Relaxed surfaces of CaO2 (C2/c)

Miller indices refer to the conventional cell with roughly a = 7.0 Å, b = 3.7 Å, c = 6.8 Å, beta = 117.8°. A slab's termination, or an adsorbate's site, needn't be the most stable one. Unless it was free, the lattice is the bulk crystal's, which may come from another functional.

A (10-1) slab (10 Ca and 20 O atoms), relaxed in r2SCAN:
30
Lattice="3.6358 0 0 0 7.0755 0 0 0 27.9343" pbc="T T F"
O 0.523 2.414 7.481
O 1.294 5.952 7.481
Ca 2.313 0.942 8.094
Ca 3.141 4.48 8.094
O 1.271 2.999 8.644
O 0.547 6.537 8.644
O 2.335 0.739 10.461
O 3.119 4.276 10.461
Ca 1.3 2.818 11.016
Ca 0.518 6.356 11.016
O 3.114 1.359 11.57
O 2.34 4.897 11.57
O 1.297 2.621 13.41
O 0.521 6.159 13.41
Ca 3.119 1.16 13.967
Ca 2.335 4.698 13.967
O 0.521 3.237 14.525
O 1.297 6.775 14.525
O 3.114 0.961 16.364
O 2.34 4.499 16.364
Ca 0.518 3.04 16.918
Ca 1.3 6.578 16.918
O 2.335 1.582 17.473
O 3.119 5.12 17.473
O 0.547 2.86 19.29
O 1.271 6.397 19.29
Ca 2.313 1.379 19.84
Ca 3.141 4.916 19.84
O 1.294 3.444 20.454
O 0.523 6.982 20.454
